Relaxed structures from a DFT study of Ru(dmbd)(CO)3 adsorbed on Ru(0001) precovered with 7.5 NH per nm²

They can include metastable forms and reference structures, such as a clean host or a free molecule. Learned potentials proposed many of the starting structures, and made any amorphous part.

A slab (C9H22N12O3Ru101), relaxed in rev-vdW-DF2 with the first 50 atoms held:
147
Lattice="13.5531 0 0 -6.7765 11.7373 0 0 0 27.5" pbc="T T F"
Ru 0 1.565 6
Ru 2.711 1.565 6
Ru 5.421 1.565 6
Ru 8.132 1.565 6
Ru 10.842 1.565 6
Ru -1.355 3.912 6
Ru 1.355 3.912 6
Ru 4.066 3.912 6
Ru 6.777 3.912 6
Ru 9.487 3.912 6
Ru -2.711 6.26 6
Ru 0 6.26 6
Ru 2.711 6.26 6
Ru 5.421 6.26 6
Ru 8.132 6.26 6
Ru -4.066 8.607 6
Ru -1.355 8.607 6
Ru 1.355 8.607 6
Ru 4.066 8.607 6
Ru 6.776 8.607 6
Ru -5.421 10.955 6
Ru -2.711 10.955 6
Ru 0 10.955 6
Ru 2.711 10.955 6
Ru 5.421 10.955 6
Ru 1.355 0.782 8.138
Ru 4.066 0.782 8.138
Ru 6.777 0.782 8.138
Ru 9.487 0.782 8.138
Ru 12.198 0.782 8.138
Ru 0 3.13 8.138
Ru 2.711 3.13 8.138
Ru 5.421 3.13 8.138
Ru 8.132 3.13 8.138
Ru 10.843 3.13 8.138
Ru -1.355 5.477 8.138
Ru 1.355 5.477 8.138
Ru 4.066 5.477 8.138
Ru 6.777 5.477 8.138
Ru 9.487 5.477 8.138
Ru -2.711 7.825 8.138
Ru 0 7.825 8.138
Ru 2.711 7.825 8.138
Ru 5.421 7.825 8.138
Ru 8.132 7.825 8.138
Ru -4.066 10.172 8.138
Ru -1.355 10.172 8.138
Ru 1.355 10.172 8.138
Ru 4.066 10.172 8.138
Ru 6.777 10.172 8.138
Ru 2.704 1.546 10.214
Ru 0.009 1.566 10.248
Ru 5.418 1.569 10.239
Ru -1.338 3.938 10.237
Ru 6.77 3.936 10.229
Ru -0.014 6.272 10.225
Ru 5.451 6.267 10.224
Ru -4.07 8.62 10.242
Ru -1.343 8.61 10.234
Ru 4.076 8.602 10.246
Ru 0.022 10.949 10.224
Ru 2.723 10.937 10.231
Ru 8.126 1.559 10.305
Ru 10.843 1.565 10.274
Ru 1.34 3.904 10.313
Ru 4.078 3.901 10.302
Ru 9.487 3.933 10.288
Ru -2.694 6.23 10.291
Ru 8.13 6.246 10.285
Ru 2.711 6.26 10.276
Ru 1.348 8.623 10.294
Ru 6.773 8.597 10.281
Ru 5.415 10.937 10.276
Ru -5.41 10.959 10.301
Ru -2.719 10.955 10.306
Ru 12.233 0.739 12.344
Ru -2.726 7.825 12.335
Ru 1.341 0.779 12.433
Ru 4.05 0.811 12.415
Ru 5.461 3.116 12.43
Ru 6.784 5.493 12.437
Ru 5.414 7.824 12.417
Ru 8.178 7.84 12.416
Ru 2.697 7.864 12.372
Ru -1.327 10.157 12.405
Ru 4.089 10.214 12.443
Ru 6.76 10.156 12.364
Ru 6.737 0.758 12.457
Ru 9.506 0.855 12.455
Ru -0.049 3.087 12.473
Ru 8.197 3.108 12.454
Ru 10.779 3.111 12.453
Ru 2.7 3.217 12.476
Ru 3.999 5.44 12.456
Ru -1.35 5.462 12.462
Ru 1.431 5.474 12.461
Ru 9.487 5.565 12.468
Ru 0.016 7.82 12.458
Ru -4.022 10.204 12.498
Ru 1.353 10.182 12.457
N 2.687 1.591 13.631
N 6.829 3.915 13.649
N 5.405 6.264 13.643
N 4.059 8.627 13.645
N -0.055 1.45 13.694
N 5.394 1.567 13.68
N -1.421 3.899 13.684
N 0.07 6.264 13.674
C -1.428 8.584 13.739
N -0.02 10.926 13.693
N 2.749 11.016 13.667
N 9.49 2.347 13.784
N 2.712 4.715 13.807
C 7.819 8.897 14.141
C -3.684 10.476 14.541
Ru -3.883 8.448 14.609
O 6.904 9.6 14.583
H -0.024 1.433 14.72
H 2.716 1.498 14.654
H 5.344 1.53 14.706
H -1.419 3.867 14.711
H 6.791 3.878 14.676
H 0.075 6.28 14.7
H 5.35 6.277 14.669
H 4.101 8.653 14.671
H -0.066 10.882 14.719
H 2.731 11.01 14.693
H 9.487 2.343 14.811
H 2.705 4.727 14.832
H 8.269 5.252 14.836
C 9.342 5.422 14.752
H 9.907 4.49 14.872
O -1.633 8.61 14.976
O -3.458 11.286 15.384
H -1.655 5.933 15.45
H 7.03 6.615 15.601
C -3.725 6.471 15.653
C -2.363 6.191 16.248
C 8.92 7.373 16.342
C 7.452 7.077 16.502
H 6.885 7.992 16.72
H -1.942 7.014 16.832
C -4.093 8.594 16.82
H -2.462 5.311 16.911
H -3.051 8.696 17.121
H -4.774 9.342 17.231
H 7.317 6.375 17.343

A slab (C9H22N12O3Ru101), relaxed in rev-vdW-DF2 with the first 50 atoms held:
147
Lattice="13.5531 0 0 -6.7765 11.7373 0 0 0 27.5" pbc="T T F"
Ru 0 1.565 6
Ru 2.711 1.565 6
Ru 5.421 1.565 6
Ru 8.132 1.565 6
Ru 10.842 1.565 6
Ru -1.355 3.912 6
Ru 1.355 3.912 6
Ru 4.066 3.912 6
Ru 6.777 3.912 6
Ru 9.487 3.912 6
Ru -2.711 6.26 6
Ru 0 6.26 6
Ru 2.711 6.26 6
Ru 5.421 6.26 6
Ru 8.132 6.26 6
Ru -4.066 8.607 6
Ru -1.355 8.607 6
Ru 1.355 8.607 6
Ru 4.066 8.607 6
Ru 6.776 8.607 6
Ru -5.421 10.955 6
Ru -2.711 10.955 6
Ru 0 10.955 6
Ru 2.711 10.955 6
Ru 5.421 10.955 6
Ru 1.355 0.782 8.138
Ru 4.066 0.782 8.138
Ru 6.777 0.782 8.138
Ru 9.487 0.782 8.138
Ru 12.198 0.782 8.138
Ru 0 3.13 8.138
Ru 2.711 3.13 8.138
Ru 5.421 3.13 8.138
Ru 8.132 3.13 8.138
Ru 10.843 3.13 8.138
Ru -1.355 5.477 8.138
Ru 1.355 5.477 8.138
Ru 4.066 5.477 8.138
Ru 6.777 5.477 8.138
Ru 9.487 5.477 8.138
Ru -2.711 7.825 8.138
Ru 0 7.825 8.138
Ru 2.711 7.825 8.138
Ru 5.421 7.825 8.138
Ru 8.132 7.825 8.138
Ru -4.066 10.172 8.138
Ru -1.355 10.172 8.138
Ru 1.355 10.172 8.138
Ru 4.066 10.172 8.138
Ru 6.777 10.172 8.138
Ru 2.716 1.543 10.213
Ru 5.417 1.567 10.229
Ru -1.341 3.936 10.235
Ru 6.762 3.926 10.227
Ru -0.017 6.267 10.234
Ru 5.45 6.266 10.225
Ru -4.069 8.616 10.248
Ru 4.08 8.601 10.246
Ru 2.721 10.931 10.25
Ru 0.021 10.953 10.245
Ru 0.017 1.57 10.25
Ru 8.138 1.57 10.269
Ru 10.847 1.561 10.274
Ru 1.343 3.896 10.311
Ru 4.063 3.913 10.275
Ru 9.481 3.935 10.285
Ru -2.696 6.229 10.284
Ru 8.126 6.239 10.288
Ru 2.711 6.28 10.301
Ru -1.336 8.606 10.259
Ru 1.354 8.622 10.286
Ru 6.778 8.595 10.28
Ru -2.719 10.943 10.278
Ru 5.417 10.941 10.274
Ru -5.409 10.959 10.307
Ru 4.074 0.83 12.332
Ru 5.478 3.086 12.34
Ru -2.735 7.816 12.342
Ru 12.247 0.74 12.351
Ru 1.365 0.79 12.443
Ru 6.702 0.779 12.351
Ru 9.513 0.862 12.444
Ru 8.165 3.096 12.445
Ru 10.772 3.109 12.444
Ru 5.43 7.813 12.403
Ru 8.176 7.835 12.421
Ru -1.362 10.213 12.416
Ru 4.103 10.244 12.447
Ru 6.761 10.157 12.361
Ru -0.046 3.086 12.474
Ru 2.736 3.202 12.463
Ru 1.425 5.435 12.469
Ru 3.996 5.444 12.454
Ru -1.368 5.454 12.455
Ru 6.782 5.469 12.456
Ru 9.48 5.556 12.467
Ru -0.015 7.818 12.536
Ru 2.706 7.857 12.477
Ru -4.023 10.204 12.494
Ru 1.336 10.231 12.595
N 2.792 1.588 13.627
N 5.403 6.256 13.642
N 4.152 8.66 13.643
N -0.03 1.455 13.701
N 6.765 3.833 13.657
N -1.433 3.885 13.676
N 0.026 6.188 13.673
N 1.365 8.586 13.747
N -0.136 11.102 13.726
N 2.806 11.084 13.705
N 9.468 2.355 13.769
N 2.725 4.689 13.805
C -1.494 8.63 13.756
C 7.795 8.893 14.14
C -3.733 10.486 14.548
H 2.814 1.495 14.649
Ru -3.91 8.453 14.614
O 6.882 9.599 14.582
H -0.008 1.448 14.728
H 6.747 3.811 14.685
H -1.434 3.862 14.704
C 9.34 5.404 14.742
H 0.041 6.202 14.7
H 5.336 6.281 14.667
H 4.185 8.681 14.67
H 2.824 11.119 14.732
H 9.462 2.344 14.796
H 2.729 4.682 14.83
H 8.275 5.189 14.838
H 1.329 8.578 14.775
H -0.203 11.063 14.752
H 9.938 4.494 14.863
O -1.669 8.661 14.999
O -3.534 11.293 15.397
H -1.675 5.95 15.464
H 7.019 6.54 15.572
C 9.802 6.469 15.643
C -2.391 6.209 16.254
C 8.876 7.354 16.328
C 7.412 7.035 16.468
H 6.823 7.944 16.653
H -1.984 7.042 16.833
C -4.164 8.581 16.818
H -2.487 5.333 16.924
H -3.129 8.698 17.139
H -4.863 9.316 17.223
H 7.274 6.352 17.325

A slab (C9H22N12O3Ru101), relaxed in rev-vdW-DF2 with the first 50 atoms held:
147
Lattice="13.5531 0 0 -6.7765 11.7373 0 0 0 27.5" pbc="T T F"
Ru 0 1.565 6
Ru 2.711 1.565 6
Ru 5.421 1.565 6
Ru 8.132 1.565 6
Ru 10.842 1.565 6
Ru -1.355 3.912 6
Ru 1.355 3.912 6
Ru 4.066 3.912 6
Ru 6.777 3.912 6
Ru 9.487 3.912 6
Ru -2.711 6.26 6
Ru 0 6.26 6
Ru 2.711 6.26 6
Ru 5.421 6.26 6
Ru 8.132 6.26 6
Ru -4.066 8.607 6
Ru -1.355 8.607 6
Ru 1.355 8.607 6
Ru 4.066 8.607 6
Ru 6.776 8.607 6
Ru -5.421 10.955 6
Ru -2.711 10.955 6
Ru 0 10.955 6
Ru 2.711 10.955 6
Ru 5.421 10.955 6
Ru 1.355 0.782 8.138
Ru 4.066 0.782 8.138
Ru 6.777 0.782 8.138
Ru 9.487 0.782 8.138
Ru 12.198 0.782 8.138
Ru 0 3.13 8.138
Ru 2.711 3.13 8.138
Ru 5.421 3.13 8.138
Ru 8.132 3.13 8.138
Ru 10.843 3.13 8.138
Ru -1.355 5.477 8.138
Ru 1.355 5.477 8.138
Ru 4.066 5.477 8.138
Ru 6.777 5.477 8.138
Ru 9.487 5.477 8.138
Ru -2.711 7.825 8.138
Ru 0 7.825 8.138
Ru 2.711 7.825 8.138
Ru 5.421 7.825 8.138
Ru 8.132 7.825 8.138
Ru -4.066 10.172 8.138
Ru -1.355 10.172 8.138
Ru 1.355 10.172 8.138
Ru 4.066 10.172 8.138
Ru 6.777 10.172 8.138
Ru 2.708 1.545 10.217
Ru 0.012 1.567 10.246
Ru 5.419 1.56 10.237
Ru -1.34 3.937 10.235
Ru 6.768 3.933 10.233
Ru -0.016 6.268 10.237
Ru 5.449 6.266 10.221
Ru 0.027 10.93 10.249
Ru 2.714 10.932 10.239
Ru 8.139 1.569 10.273
Ru 10.845 1.56 10.276
Ru 1.341 3.9 10.313
Ru 4.083 3.896 10.306
Ru 9.488 3.937 10.283
Ru -2.695 6.231 10.282
Ru 8.129 6.241 10.285
Ru 2.71 6.272 10.3
Ru -4.067 8.618 10.253
Ru -1.335 8.614 10.265
Ru 1.36 8.612 10.265
Ru 4.075 8.604 10.251
Ru 6.777 8.598 10.28
Ru 5.413 10.941 10.273
Ru -5.406 10.96 10.302
Ru -2.724 10.95 10.291
Ru 6.736 0.735 12.343
Ru 12.243 0.743 12.343
Ru -2.734 7.816 12.341
Ru 1.345 0.781 12.43
Ru 4.089 0.784 12.413
Ru 9.488 0.854 12.44
Ru 8.194 3.117 12.443
Ru 10.778 3.106 12.446
Ru 6.783 5.481 12.438
Ru 5.425 7.821 12.402
Ru 8.174 7.836 12.419
Ru -1.343 10.2 12.374
Ru 6.756 10.159 12.36
Ru -0.047 3.087 12.474
Ru 5.466 3.089 12.454
Ru 2.711 3.213 12.469
Ru 1.426 5.44 12.467
Ru 3.998 5.44 12.459
Ru -1.368 5.458 12.458
Ru 9.487 5.562 12.471
Ru -0.016 7.839 12.529
Ru 2.713 7.856 12.474
Ru -4.03 10.206 12.502
Ru 1.331 10.243 12.485
Ru 4.099 10.243 12.457
N 2.718 1.584 13.611
N 5.407 6.262 13.637
N -0.043 1.454 13.699
N 5.468 1.466 13.686
N -1.429 3.889 13.678
N 6.83 3.904 13.657
N 0.032 6.207 13.667
C -1.481 8.666 13.737
N 1.355 8.655 13.702
N 4.146 8.661 13.653
N 2.729 11.067 13.685
N 9.478 2.347 13.769
N 2.719 4.702 13.812
C 7.793 8.891 14.14
H 2.745 1.493 14.634
Ru -3.909 8.465 14.614
O 6.877 9.597 14.577
C -3.774 10.5 14.555
H -0.012 1.439 14.725
H 5.413 1.443 14.712
H -1.429 3.862 14.706
H 6.815 3.867 14.685
C 9.359 5.418 14.746
H 0.052 6.215 14.694
H 5.353 6.281 14.662
H 1.332 8.692 14.729
H 4.185 8.678 14.68
H 2.734 11.08 14.711
H 9.471 2.336 14.796
H 2.719 4.702 14.838
H 8.291 5.221 14.846
H 9.944 4.499 14.873
O -1.676 8.723 14.976
H -1.655 5.964 15.44
O -3.617 11.312 15.41
C -3.726 6.483 15.642
H 7.032 6.567 15.582
C -2.358 6.233 16.237
C 8.9 7.364 16.334
C 7.437 7.041 16.484
H 6.852 7.947 16.695
H -1.943 7.075 16.798
C -4.139 8.591 16.822
H -2.441 5.368 16.922
H -3.101 8.711 17.134
H -4.836 9.324 17.232
H 7.308 6.34 17.328

A slab (C9H22N12O3Ru101), relaxed in rev-vdW-DF2 with the first 50 atoms held:
147
Lattice="13.5531 0 0 -6.7765 11.7373 0 0 0 27.5" pbc="T T F"
Ru 0 1.565 6
Ru 2.711 1.565 6
Ru 5.421 1.565 6
Ru 8.132 1.565 6
Ru 10.842 1.565 6
Ru -1.355 3.912 6
Ru 1.355 3.912 6
Ru 4.066 3.912 6
Ru 6.777 3.912 6
Ru 9.487 3.912 6
Ru -2.711 6.26 6
Ru 0 6.26 6
Ru 2.711 6.26 6
Ru 5.421 6.26 6
Ru 8.132 6.26 6
Ru -4.066 8.607 6
Ru -1.355 8.607 6
Ru 1.355 8.607 6
Ru 4.066 8.607 6
Ru 6.776 8.607 6
Ru -5.421 10.955 6
Ru -2.711 10.955 6
Ru 0 10.955 6
Ru 2.711 10.955 6
Ru 5.421 10.955 6
Ru 1.355 0.782 8.138
Ru 4.066 0.782 8.138
Ru 6.777 0.782 8.138
Ru 9.487 0.782 8.138
Ru 12.198 0.782 8.138
Ru 0 3.13 8.138
Ru 2.711 3.13 8.138
Ru 5.421 3.13 8.138
Ru 8.132 3.13 8.138
Ru 10.843 3.13 8.138
Ru -1.355 5.477 8.138
Ru 1.355 5.477 8.138
Ru 4.066 5.477 8.138
Ru 6.777 5.477 8.138
Ru 9.487 5.477 8.138
Ru -2.711 7.825 8.138
Ru 0 7.825 8.138
Ru 2.711 7.825 8.138
Ru 5.421 7.825 8.138
Ru 8.132 7.825 8.138
Ru -4.066 10.172 8.138
Ru -1.355 10.172 8.138
Ru 1.355 10.172 8.138
Ru 4.066 10.172 8.138
Ru 6.777 10.172 8.138
Ru 2.72 1.561 10.238
Ru -1.36 3.904 10.235
Ru 2.711 6.232 10.24
Ru -4.059 8.595 10.206
Ru -1.345 8.612 10.249
Ru -5.419 10.941 10.243
Ru -0.011 10.968 10.225
Ru 5.435 10.958 10.226
Ru 0.009 1.541 10.322
Ru 5.442 1.551 10.268
Ru 8.136 1.568 10.264
Ru 10.855 1.567 10.252
Ru 1.354 3.912 10.255
Ru 4.049 3.911 10.259
Ru 6.8 3.914 10.252
Ru 9.482 3.904 10.291
Ru -2.712 6.267 10.283
Ru 0.02 6.252 10.265
Ru 5.415 6.254 10.259
Ru 8.127 6.25 10.253
Ru 1.35 8.595 10.303
Ru 4.052 8.615 10.285
Ru 6.799 8.619 10.298
Ru -2.708 10.934 10.303
Ru 2.713 10.978 10.317
Ru 5.372 3.134 12.304
Ru 4.069 5.482 12.34
Ru 5.456 7.817 12.343
Ru 4.103 0.766 12.361
Ru 6.749 0.761 12.445
Ru -0.001 3.114 12.364
Ru 2.739 3.104 12.442
Ru 10.911 3.186 12.388
Ru -1.375 5.429 12.358
Ru 6.712 5.477 12.413
Ru -2.741 7.827 12.413
Ru 6.757 10.181 12.433
Ru 1.384 0.778 12.467
Ru 12.193 0.802 12.466
Ru 9.496 0.852 12.473
Ru 9.572 5.446 12.483
Ru -0.03 7.797 12.451
Ru 8.085 7.769 12.463
Ru 2.727 7.884 12.48
Ru -4.082 10.137 12.451
Ru 1.42 10.141 12.497
Ru 4.003 10.134 12.463
Ru -1.352 10.192 12.458
Ru 8.093 3.208 12.576
Ru 1.387 5.477 12.558
N 2.842 1.54 13.675
N 8.085 1.572 13.686
N 10.895 1.687 13.69
N 1.33 3.813 13.674
N -0.09 6.221 13.667
N 2.868 6.295 13.699
N -4.1 8.553 13.676
N -1.388 8.602 13.658
N -5.433 10.941 13.678
N 5.379 10.914 13.665
N 0.001 10.952 13.691
N 2.722 9.38 13.811
C 6.668 3.945 13.932
C 6.901 6.972 13.974
O 5.679 3.354 14.444
C 10.065 5.607 14.391
O 5.96 7.609 14.524
H 2.835 1.548 14.701
H 8.047 1.539 14.712
H 10.889 1.709 14.717
H 1.359 3.783 14.7
H -0.198 6.212 14.689
H 2.894 6.304 14.726
H -4.079 8.551 14.704
H -1.43 8.559 14.684
H -5.435 10.924 14.706
H 5.385 10.906 14.692
H -0.014 10.962 14.718
Ru 7.971 5.28 14.77
H 2.757 9.371 14.836
O -2.64 5.86 15.194
H 9.267 3.082 16.138
C 8.935 4.099 16.375
H 4.945 5.245 16.438
H 7.654 7.644 16.373
C 8.036 6.627 16.491
H 7.048 2.168 16.561
C 7.559 4.261 16.72
H 5.64 3.219 16.813
H 9.714 4.727 16.807
C 7.06 5.604 16.752
H 5.376 6.938 16.769
H 9.036 6.561 16.929
C 5.61 5.898 17.024
C 6.696 3.081 17.062
H 6.782 2.912 18.15
H 5.388 5.739 18.093

A slab (C9H22N12O3Ru101), relaxed in rev-vdW-DF2 with the first 50 atoms held:
147
Lattice="13.5531 0 0 -6.7765 11.7373 0 0 0 27.5" pbc="T T F"
Ru 0 1.565 6
Ru 2.711 1.565 6
Ru 5.421 1.565 6
Ru 8.132 1.565 6
Ru 10.842 1.565 6
Ru -1.355 3.912 6
Ru 1.355 3.912 6
Ru 4.066 3.912 6
Ru 6.777 3.912 6
Ru 9.487 3.912 6
Ru -2.711 6.26 6
Ru 0 6.26 6
Ru 2.711 6.26 6
Ru 5.421 6.26 6
Ru 8.132 6.26 6
Ru -4.066 8.607 6
Ru -1.355 8.607 6
Ru 1.355 8.607 6
Ru 4.066 8.607 6
Ru 6.776 8.607 6
Ru -5.421 10.955 6
Ru -2.711 10.955 6
Ru 0 10.955 6
Ru 2.711 10.955 6
Ru 5.421 10.955 6
Ru 1.355 0.782 8.138
Ru 4.066 0.782 8.138
Ru 6.777 0.782 8.138
Ru 9.487 0.782 8.138
Ru 12.198 0.782 8.138
Ru 0 3.13 8.138
Ru 2.711 3.13 8.138
Ru 5.421 3.13 8.138
Ru 8.132 3.13 8.138
Ru 10.843 3.13 8.138
Ru -1.355 5.477 8.138
Ru 1.355 5.477 8.138
Ru 4.066 5.477 8.138
Ru 6.777 5.477 8.138
Ru 9.487 5.477 8.138
Ru -2.711 7.825 8.138
Ru 0 7.825 8.138
Ru 2.711 7.825 8.138
Ru 5.421 7.825 8.138
Ru 8.132 7.825 8.138
Ru -4.066 10.172 8.138
Ru -1.355 10.172 8.138
Ru 1.355 10.172 8.138
Ru 4.066 10.172 8.138
Ru 6.777 10.172 8.138
Ru 5.407 1.579 10.222
Ru 10.872 1.556 10.23
Ru 1.356 3.914 10.236
Ru 8.116 6.247 10.227
Ru -2.732 6.252 10.25
Ru 5.435 6.254 10.242
Ru -1.338 8.612 10.248
Ru 1.36 8.592 10.225
Ru 4.058 8.607 10.248
Ru -2.69 10.98 10.24
Ru 5.403 10.969 10.244
Ru -0.025 1.547 10.289
Ru 2.727 1.552 10.285
Ru 8.14 1.558 10.287
Ru -1.351 3.9 10.261
Ru 4.071 3.916 10.251
Ru 6.771 3.932 10.287
Ru 9.499 3.908 10.297
Ru 0.015 6.277 10.276
Ru 2.714 6.258 10.265
Ru -4.07 8.603 10.287
Ru 6.781 8.601 10.296
Ru -5.422 10.949 10.282
Ru -0.011 10.945 10.322
Ru 2.716 10.962 10.297
Ru 1.359 0.821 12.33
Ru 8.089 3.172 12.336
Ru -1.411 5.451 12.339
Ru -2.647 7.817 12.343
Ru 0.053 3.126 12.375
Ru 5.415 3.125 12.357
Ru 2.71 3.153 12.366
Ru 1.369 5.46 12.376
Ru 4.084 5.478 12.361
Ru 2.707 7.847 12.36
Ru 5.351 7.809 12.378
Ru 4.129 10.121 12.376
Ru 4.059 0.816 12.474
Ru 6.848 0.777 12.483
Ru 9.422 0.776 12.469
Ru 12.219 0.817 12.493
Ru 10.867 3.2 12.463
Ru 6.768 5.447 12.489
Ru 9.557 5.452 12.459
Ru 0.011 7.813 12.475
Ru 8.159 7.887 12.472
Ru -1.398 10.148 12.476
Ru 6.833 10.131 12.473
Ru -4.132 10.159 12.469
Ru 1.387 10.241 12.495
N 5.463 1.648 13.681
N 10.803 1.621 13.675
N 1.376 3.903 13.679
N 5.35 6.275 13.682
N 8.186 6.258 13.664
N -1.396 8.531 13.706
N 1.438 8.595 13.68
N 5.435 10.907 13.668
N -2.781 10.981 13.687
N 8.14 0.017 13.817
N -2.638 4.744 13.783
N -5.415 9.39 13.806
H 5.451 1.631 14.707
H 10.787 1.614 14.702
H 1.4 3.876 14.704
H 5.371 6.277 14.707
H 8.189 6.278 14.69
H -1.399 8.574 14.73
H 1.414 8.614 14.709
H 5.389 10.892 14.692
H -2.752 10.965 14.712
H 8.144 0.042 14.842
H -2.66 4.733 14.808
H -5.411 9.411 14.832
H 2.308 6.427 15.215
H 0.182 6.454 15.249
H 3.763 6.891 16.121
C -0.245 6.27 16.246
C 2.818 6.333 16.184
H 3.076 5.267 16.318
H -1.258 6.698 16.271
O 3.545 10.387 16.3
H -0.357 5.175 16.35
O -1.028 10.428 16.457
C 2.677 9.819 16.81
C -0.137 9.838 16.905
C 0.583 6.789 17.387
C 2.014 6.805 17.361
Ru 1.289 8.887 17.759
C 2.664 7.342 18.531
H -1.116 7.457 18.545
H 3.743 7.501 18.456
C -0.033 7.32 18.58
C 1.338 9.916 19.375
H 2.33 7.05 19.528
H 0.341 7.035 19.564
O 1.371 10.477 20.382
